Relaxed structures from a DFT study of interstitial Mg in Zn2SnO4 (P4122)

They can include metastable forms and reference structures, such as a clean host or a free molecule. Learned potentials proposed many of the starting structures, and made any amorphous part.

A periodic cell (MgO64Sn16Zn32, charge +2), relaxed in r2SCAN:
113
Lattice="6.133 6.133 -8.6148 6.133 -6.133 -8.6148 -6.133 6.133 -8.6148" pbc="T T T"
O 6.082 4.569 -23.578
Zn 4.759 6.13 -23.637
O 4.543 3.229 -21.57
Sn 3.06 4.719 -21.524
Zn 6.119 4.765 -21.488
O 4.56 6.08 -21.538
O 7.725 3.217 -21.403
O 2.908 4.577 -19.443
O 6.234 4.579 -19.394
O 2.888 1.563 -19.304
O 6.221 1.568 -19.334
Sn 7.588 3.071 -19.34
O 2.883 7.736 -19.293
O 9.213 1.713 -19.241
Zn 4.579 4.596 -18.302
O 1.532 0.054 -17.293
O 1.552 2.919 -17.311
O 7.716 2.906 -17.288
O 1.534 6.219 -17.301
O 1.518 9.062 -17.314
O 4.546 0.062 -17.212
Sn 3.04 1.425 -17.234
Zn 6.107 1.383 -17.244
O 4.535 2.919 -17.193
O 4.544 6.223 -17.197
Sn 3.039 7.592 -17.218
O 10.675 0.018 -17.124
Zn -0.008 1.325 -17.131
Sn 9.161 1.37 -17.135
Zn 0.005 7.573 -17.122
Zn 1.496 4.592 -16.172
Zn 1.522 10.708 -16.147
O 3.214 1.563 -15.157
Sn 4.681 3.105 -15.151
O 3.175 7.751 -15.152
Zn 4.737 0.015 -15.129
O -0.072 1.559 -15.062
O 6.032 1.568 -15.113
O 9.308 1.555 -15.086
O 6.075 4.582 -15.087
Zn -1.412 6.122 -15.091
Zn 4.762 6.141 -15.132
O -0.09 7.707 -15.069
O 9.317 -1.562 -14.962
O 3.211 -1.515 -14.988
O 6.044 -1.527 -15.017
Sn -1.457 3.058 -15.016
O -0.087 4.568 -14.996
O 3.166 4.57 -15.049
Sn -1.447 9.218 -15.023
Zn 1.56 1.55 -13.988
Zn 7.654 1.57 -13.971
Zn 1.534 7.717 -13.976
O 4.556 3.314 -13.099
O 4.547 6.044 -13.073
O 4.55 -2.91 -13.014
Zn 6.16 -1.382 -12.973
O -1.615 3.222 -12.967
Sn 3.014 4.72 -12.986
Zn 6.133 4.76 -12.977
O -1.602 6.082 -12.959
Sn 3.04 -1.429 -12.941
Zn -0.041 4.777 -12.91
O 7.688 -2.899 -12.809
O 1.572 -0.05 -12.815
O 7.677 -0.053 -12.83
O 1.592 3.193 -12.841
O 7.653 3.214 -12.824
O 1.548 6.105 -12.842
O 4.564 -0.07 -12.693
Zn 4.553 1.804 -12.018
Zn 4.568 7.595 -12.024
Zn -1.572 1.584 -11.825
Zn -1.561 7.688 -11.834
O 2.921 4.57 -10.891
Sn 7.594 -3.059 -10.753
O 3.085 -1.591 -10.832
O 6.116 -1.582 -10.783
Zn 7.604 0.027 -10.762
Sn 1.445 3.072 -10.777
Sn 7.496 3.064 -10.766
O -3.267 4.555 -10.836
O 0.042 4.551 -10.835
O 6.133 4.567 -10.833
Zn 1.33 6.104 -10.764
O 6.076 -4.447 -10.709
Zn 1.349 0.037 -10.741
O 3.005 1.545 -10.671
O 6.086 1.496 -10.735
O 0.06 1.588 -10.71
Mg 4.669 -0.195 -10.497
Zn 4.616 -2.799 -10.244
Zn -1.591 4.569 -9.726
Zn 4.535 4.576 -9.673
O 1.565 0.097 -8.674
O 1.562 2.963 -8.709
O 1.53 6.17 -8.691
O 4.552 0.166 -8.578
Zn -0.019 1.402 -8.624
Sn 3.027 1.507 -8.543
O -1.611 2.946 -8.535
O 4.534 2.975 -8.475
O 4.557 -3.342 -8.429
Zn 1.591 -1.536 -7.562
Zn 1.55 4.574 -7.519
O -0.07 1.598 -6.52
O 3.177 1.605 -6.49
Sn -1.45 3.086 -6.479
O 3.193 -1.572 -6.354
Zn 1.53 1.577 -5.356
Sn 3.028 -1.418 -4.282
O 1.519 -0.037 -4.222
Zn 1.321 0 -2.142

A periodic cell (MgO64Sn16Zn32, charge +2), relaxed in HSE06:
113
Lattice="6.133 6.133 -8.6148 6.133 -6.133 -8.6148 -6.133 6.133 -8.6148" pbc="T T T"
O 6.053 4.614 -23.658
Zn 4.744 6.18 -23.691
O 4.559 3.383 -21.697
O 4.528 6.138 -21.6
Zn 6.114 4.832 -21.537
O 7.701 3.211 -21.423
O 2.932 4.569 -19.49
Sn 7.565 3.098 -19.376
O 6.181 4.568 -19.425
O 2.945 1.626 -19.291
O 6.142 1.618 -19.337
O 9.054 1.616 -19.269
O 2.932 7.721 -19.227
Zn 4.561 4.572 -18.285
O 1.581 0.087 -17.28
O 7.679 0.133 -17.287
O 1.591 2.945 -17.321
O 7.669 2.937 -17.314
O 1.61 9.063 -17.28
O 10.68 0.116 -17.178
Zn -0.006 1.418 -17.217
Sn 3.049 1.463 -17.216
Mg 6.159 1.483 -17.174
Sn 9.193 1.489 -17.197
O 1.518 6.186 -17.246
Sn 3.025 7.503 -17.156
O 4.568 2.892 -17.112
O 4.531 6.152 -17.116
Zn 1.536 4.565 -16.132
O 3.22 1.528 -15.169
O 6.036 1.549 -15.139
O -0.077 1.623 -15.124
O 9.305 1.643 -15.145
Sn -1.462 3.098 -15.06
Zn -1.4 6.165 -15.106
O -0.113 7.731 -15.077
O 3.177 7.681 -15.097
Sn -1.452 9.266 -15.12
O 3.221 -1.583 -14.975
O 9.307 -1.526 -15.004
Zn 4.742 -0.001 -14.985
Sn 4.676 3.054 -15.043
O 3.177 4.511 -14.954
O 6.059 4.532 -14.981
O -0.1 4.607 -15.001
Zn 4.749 6.108 -15.025
Zn 1.543 1.554 -13.989
Zn 7.651 1.592 -13.98
Zn 1.52 7.681 -13.95
O 4.535 -2.922 -12.955
O 4.535 3.177 -12.991
O -1.573 3.258 -12.992
Zn 0.051 4.682 -12.972
Sn 3.043 -1.438 -12.905
Zn 6.11 -1.376 -12.892
Sn 9.152 -1.343 -12.945
O 1.563 -0.057 -12.86
O 4.537 -0.076 -12.929
O 7.648 -0.025 -12.857
Sn -3.083 4.694 -12.885
Sn 3.073 4.662 -12.903
Zn 6.13 4.736 -12.887
O 4.551 6.04 -12.924
O 7.738 -2.904 -12.822
O 1.563 3.2 -12.787
O 7.725 3.213 -12.781
O 1.562 6.034 -12.805
O -1.58 6.109 -12.703
Zn -1.726 8.054 -11.971
Zn 4.563 1.547 -11.798
Zn -1.572 1.583 -11.812
Sn 7.565 -3.024 -10.766
O 2.906 -1.563 -10.843
O 6.191 -1.55 -10.804
O -3.176 4.538 -10.806
O 2.923 4.532 -10.834
O 6.213 4.556 -10.787
Zn -1.103 6.132 -10.768
O 6.212 -4.533 -10.698
Zn 1.372 0.009 -10.741
Zn 7.497 0.013 -10.744
O 0.048 1.58 -10.677
O 6.194 1.578 -10.679
Sn 1.429 3.049 -10.724
Sn 7.57 3.053 -10.723
O 0.025 4.542 -10.723
Zn 1.619 6.135 -10.731
O 2.908 1.58 -10.646
Zn 4.561 -1.525 -9.685
Zn 4.588 4.602 -9.664
Zn -1.743 4.275 -9.457
O -1.556 6.209 -8.802
O 1.566 2.942 -8.676
O 1.563 0.074 -8.627
O 4.534 0.098 -8.556
Zn -0.016 1.326 -8.563
Zn 6.107 1.397 -8.593
Sn 3.039 1.461 -8.586
O 4.524 -3.159 -8.498
O 4.535 2.944 -8.53
O -1.572 2.777 -8.4
Zn 1.542 -1.542 -7.507
Zn -4.581 4.592 -7.517
Zn 1.518 4.615 -7.545
O 3.219 1.607 -6.515
O -0.077 1.541 -6.441
Sn -1.449 3.021 -6.362
O -0.114 4.559 -6.41
O 3.219 -1.507 -6.319
Zn 1.556 1.563 -5.352
O 1.578 -0.067 -4.207
Zn -1.547 1.553 -3.206
Zn 1.337 0.011 -2.13

A periodic cell (MgO64Sn16Zn32, charge +1, net moment 1 μB), relaxed in HSE06:
113
Lattice="6.133 6.133 -8.6148 6.133 -6.133 -8.6148 -6.133 6.133 -8.6148" pbc="T T T"
O 6.056 4.617 -23.657
Zn 4.747 6.181 -23.691
O 4.56 3.388 -21.695
O 4.53 6.143 -21.601
Zn 6.115 4.837 -21.538
O 7.698 3.211 -21.431
O 2.929 4.571 -19.492
Sn 7.562 3.104 -19.383
O 6.177 4.573 -19.429
O 2.946 1.623 -19.296
O 6.138 1.612 -19.335
O 9.049 1.616 -19.267
O 2.929 7.718 -19.226
Zn 4.559 4.573 -18.289
O 1.579 0.084 -17.28
O 7.676 0.127 -17.289
O 1.589 2.944 -17.316
O 7.667 2.935 -17.314
O 1.607 9.06 -17.276
O 10.68 0.11 -17.174
Sn 3.049 1.458 -17.218
Mg 6.157 1.48 -17.176
Sn 9.196 1.482 -17.193
O 1.517 6.179 -17.248
Sn 3.022 7.496 -17.154
O 4.571 2.895 -17.117
O 4.531 6.148 -17.115
Zn 1.536 4.564 -16.126
O 3.221 1.532 -15.169
O 6.038 1.548 -15.142
O -0.074 1.622 -15.125
O 9.307 1.641 -15.144
Sn -1.459 3.098 -15.06
Zn -1.399 6.167 -15.095
O -0.111 7.734 -15.08
O 3.179 7.679 -15.097
Sn -1.449 9.27 -15.123
O 3.222 -1.585 -14.974
O 9.309 -1.524 -15.006
Zn 4.743 -0.005 -14.995
Sn 4.68 3.056 -15.043
O 3.179 4.512 -14.954
O 6.062 4.533 -14.98
O -0.098 4.607 -14.996
Zn 4.751 6.107 -15.025
Zn 1.546 1.557 -13.993
Zn 7.653 1.594 -13.984
Zn 1.521 7.68 -13.954
O 4.536 -2.922 -12.951
Sn 9.151 -1.334 -12.95
O 4.538 3.179 -12.987
O -1.571 3.255 -12.988
Zn 0.049 4.686 -12.968
Sn 3.041 -1.433 -12.901
Zn 6.109 -1.372 -12.894
O 1.563 -0.051 -12.859
O 4.538 -0.07 -12.934
O 7.645 -0.02 -12.855
Sn -3.081 4.7 -12.887
Sn 3.07 4.666 -12.902
Zn 6.13 4.739 -12.886
O 4.55 6.043 -12.926
O 7.735 -2.9 -12.825
O 1.56 3.2 -12.792
O 7.723 3.212 -12.785
O 1.56 6.039 -12.803
O -1.575 6.115 -12.713
Zn -1.722 8.062 -11.974
Zn 4.561 1.547 -11.796
Zn -1.573 1.583 -11.808
Sn 7.56 -3.029 -10.764
O 2.907 -1.561 -10.84
O 6.191 -1.551 -10.806
O -3.178 4.54 -10.804
O 2.924 4.533 -10.83
O 6.21 4.559 -10.789
Zn -1.108 6.129 -10.768
O 6.206 -4.535 -10.696
Zn 1.372 0.008 -10.743
Zn 7.496 0.014 -10.744
O 0.047 1.577 -10.674
O 6.191 1.577 -10.678
Sn 1.425 3.051 -10.727
Sn 7.564 3.054 -10.721
O 0.02 4.547 -10.725
Zn 1.616 6.132 -10.732
O 2.906 1.58 -10.643
Zn 4.562 -1.525 -9.685
Zn 4.588 4.602 -9.667
Zn -1.738 4.27 -9.462
O -1.552 6.203 -8.789
O 1.568 2.939 -8.674
Zn 6.125 -4.718 -8.603
O 1.563 0.07 -8.63
Zn -0.015 1.322 -8.562
Zn 6.109 1.393 -8.592
Sn 3.045 1.453 -8.582
O 4.526 -3.161 -8.501
O 4.539 0.092 -8.55
O 4.539 2.943 -8.534
O -1.572 2.774 -8.405
Zn 1.546 -1.545 -7.505
Zn -4.579 4.592 -7.516
Zn 1.52 4.613 -7.542
O 3.22 1.609 -6.511
O -0.075 1.539 -6.444
Sn -1.446 3.018 -6.361
O -0.112 4.555 -6.408
O 3.218 -1.51 -6.321
Zn 1.557 1.564 -5.352
O 1.576 -0.063 -4.206
Zn -1.552 1.551 -3.201
Zn 1.338 0.013 -2.13

A periodic cell (MgO64Sn16Zn32, charge +2), relaxed in DD-RSH-CAM:
113
Lattice="6.133 6.133 -8.6148 6.133 -6.133 -8.6148 -6.133 6.133 -8.6148" pbc="T T T"
O 6.033 4.608 -23.66
Zn 4.732 6.18 -23.692
O 4.547 3.381 -21.707
O 4.523 6.122 -21.599
Zn 6.112 4.818 -21.538
O 7.706 3.209 -21.413
O 2.929 4.559 -19.502
Sn 7.566 3.098 -19.375
O 6.194 4.561 -19.426
O 2.954 1.634 -19.285
O 6.155 1.611 -19.339
O 9.047 1.622 -19.259
O 2.93 7.73 -19.216
Zn 4.566 4.582 -18.286
O 1.591 0.104 -17.28
O 7.684 0.145 -17.283
O 1.604 2.943 -17.327
O 7.675 2.935 -17.323
O 1.62 9.065 -17.291
O 10.675 0.133 -17.178
Zn -0.004 1.427 -17.217
Sn 3.056 1.465 -17.223
Mg 6.163 1.487 -17.167
Sn 9.192 1.492 -17.198
O 1.525 6.202 -17.246
Sn 3.023 7.509 -17.155
O 4.564 2.889 -17.106
O 4.524 6.169 -17.118
Zn 1.534 4.574 -16.13
O 3.224 1.535 -15.184
O 9.31 1.654 -15.158
O -0.093 1.629 -15.123
O 6.023 1.554 -15.137
Sn -1.467 3.101 -15.058
Zn -1.411 6.164 -15.12
O -0.133 7.739 -15.082
O 3.177 7.689 -15.109
Sn -1.462 9.267 -15.119
O 3.217 -1.595 -14.957
O 9.307 -1.534 -14.993
Zn 4.731 -0.001 -14.973
Sn 4.674 3.052 -15.048
O 6.043 4.526 -14.981
O -0.114 4.601 -15.001
Zn 4.737 6.107 -15.025
O 3.181 4.499 -14.942
Zn 1.537 1.545 -13.99
Zn 7.653 1.583 -13.98
Zn 1.513 7.676 -13.956
O 4.523 -2.924 -12.964
O 4.525 3.177 -13.002
O -1.579 3.258 -13.001
Zn 0.052 4.677 -12.972
Sn 3.04 -1.443 -12.898
Zn 6.107 -1.386 -12.887
Sn 9.154 -1.348 -12.948
O 1.565 -0.074 -12.861
O 4.53 -0.091 -12.924
O 7.654 -0.043 -12.857
Sn -3.076 4.691 -12.88
Sn 3.07 4.658 -12.9
Zn 6.134 4.727 -12.887
O 4.546 6.021 -12.923
O 7.747 -2.904 -12.809
O 1.568 3.203 -12.78
O 7.737 3.213 -12.772
O 1.57 6.022 -12.811
O -1.58 6.097 -12.692
Zn -1.718 8.05 -11.978
Zn 4.567 1.544 -11.795
Zn -1.567 1.574 -11.812
O 2.901 -1.574 -10.85
Sn 7.573 -3.031 -10.761
O 6.211 -1.561 -10.803
O -3.17 4.528 -10.814
O 2.921 4.527 -10.842
O 6.232 4.552 -10.785
Zn -1.095 6.133 -10.764
O 6.228 -4.528 -10.699
Zn 1.381 0.009 -10.742
Zn 7.505 0.014 -10.743
O 0.063 1.591 -10.677
O 6.212 1.587 -10.681
Sn 1.432 3.055 -10.729
Sn 7.578 3.056 -10.723
O 0.038 4.549 -10.725
Zn 1.631 6.134 -10.733
O 2.902 1.594 -10.635
Zn 4.566 -1.521 -9.687
Zn 4.595 4.607 -9.665
Zn -1.733 4.275 -9.46
O -1.559 6.217 -8.81
O 1.574 2.943 -8.689
O 1.566 0.093 -8.627
O 4.53 0.114 -8.561
Zn -0.018 1.34 -8.562
Zn 6.107 1.407 -8.599
Sn 3.041 1.465 -8.587
O 4.513 -3.158 -8.487
O 4.526 2.945 -8.52
O -1.585 2.778 -8.392
Zn 1.536 -1.532 -7.506
Zn -4.59 4.599 -7.514
Zn 1.512 4.619 -7.538
O 3.216 1.618 -6.529
O -0.096 1.548 -6.439
Sn -1.459 3.019 -6.365
O -0.133 4.55 -6.406
O 3.222 -1.513 -6.304
Zn 1.547 1.557 -5.354
O 1.588 -0.082 -4.206
Zn -1.543 1.546 -3.204
Zn 1.349 0.013 -2.13

A periodic cell (MgO64Sn16Zn32, charge +1, net moment 1 μB), relaxed in DD-RSH-CAM:
113
Lattice="6.133 6.133 -8.6148 6.133 -6.133 -8.6148 -6.133 6.133 -8.6148" pbc="T T T"
O 6.035 4.61 -23.659
Zn 4.734 6.182 -23.691
O 4.548 3.385 -21.707
O 4.523 6.125 -21.6
Zn 6.112 4.821 -21.538
O 7.704 3.211 -21.414
O 2.928 4.563 -19.5
Sn 7.564 3.096 -19.375
O 6.194 4.564 -19.428
O 2.95 1.633 -19.287
O 6.152 1.61 -19.336
O 9.049 1.621 -19.258
O 2.929 7.726 -19.217
Zn 4.566 4.58 -18.288
O 1.588 0.102 -17.28
O 7.683 0.144 -17.283
O 1.6 2.944 -17.326
O 7.674 2.935 -17.321
O 1.615 9.061 -17.287
O 10.674 0.13 -17.176
Zn -0.005 1.426 -17.217
Sn 3.055 1.466 -17.222
Mg 6.163 1.488 -17.169
Sn 9.192 1.493 -17.195
O 1.525 6.199 -17.247
Sn 3.025 7.508 -17.156
O 4.566 2.892 -17.107
O 4.525 6.166 -17.117
Zn 1.533 4.572 -16.128
O 3.223 1.537 -15.182
O 9.31 1.651 -15.156
O -0.091 1.627 -15.125
O 6.026 1.553 -15.139
Sn -1.465 3.099 -15.058
Zn -1.41 6.165 -15.11
O -0.129 7.739 -15.084
O 3.177 7.686 -15.107
Sn -1.461 9.267 -15.118
O 3.217 -1.594 -14.959
O 9.307 -1.532 -14.995
Zn 4.731 -0.002 -14.984
Sn 4.675 3.053 -15.048
O 6.045 4.528 -14.98
O -0.113 4.602 -14.999
Zn 4.738 6.106 -15.025
O 3.182 4.502 -14.945
Zn 1.539 1.549 -13.992
Zn 7.653 1.586 -13.982
Zn 1.514 7.677 -13.955
O 4.525 -2.923 -12.964
O 4.529 3.176 -13.001
O -1.579 3.255 -13
Zn 0.051 4.678 -12.97
Sn 3.04 -1.443 -12.901
Zn 6.107 -1.384 -12.889
Sn 9.154 -1.348 -12.948
O 1.565 -0.07 -12.859
O 4.531 -0.088 -12.929
O 7.654 -0.04 -12.856
Sn -3.077 4.692 -12.88
Sn 3.073 4.658 -12.903
Zn 6.133 4.728 -12.886
O 4.548 6.025 -12.925
O 7.743 -2.901 -12.812
O 1.569 3.203 -12.781
O 7.733 3.213 -12.774
O 1.571 6.024 -12.81
O -1.579 6.099 -12.704
Zn -1.718 8.052 -11.979
Zn 4.567 1.544 -11.796
Zn -1.567 1.576 -11.811
O 2.902 -1.573 -10.85
Sn 7.571 -3.03 -10.762
O 6.208 -1.558 -10.804
O -3.175 4.529 -10.812
O 2.922 4.528 -10.843
O 6.229 4.553 -10.786
Zn -1.097 6.132 -10.765
O 6.225 -4.529 -10.697
Zn 1.381 0.009 -10.743
Zn 7.505 0.014 -10.744
O 0.063 1.587 -10.675
O 6.209 1.585 -10.68
Sn 1.43 3.056 -10.727
Sn 7.576 3.054 -10.722
O 0.036 4.548 -10.726
Zn 1.629 6.134 -10.733
O 2.902 1.592 -10.635
Zn 4.566 -1.521 -9.687
Zn 4.594 4.607 -9.666
Zn -1.729 4.273 -9.463
O -1.556 6.217 -8.798
O 1.573 2.941 -8.687
O 1.566 0.089 -8.629
O 4.53 0.111 -8.557
Zn -0.018 1.338 -8.562
Zn 6.107 1.406 -8.597
Sn 3.04 1.464 -8.586
O 4.516 -3.158 -8.489
O 4.527 2.945 -8.521
O -1.584 2.776 -8.393
Zn 1.538 -1.534 -7.503
Zn -4.589 4.598 -7.515
Zn 1.512 4.618 -7.539
O 3.215 1.617 -6.528
O -0.095 1.546 -6.441
Sn -1.459 3.02 -6.366
O -0.13 4.55 -6.404
O 3.221 -1.515 -6.306
Zn 1.547 1.557 -5.353
O 1.584 -0.08 -4.205
Zn -1.543 1.546 -3.202
Zn 1.348 0.013 -2.129
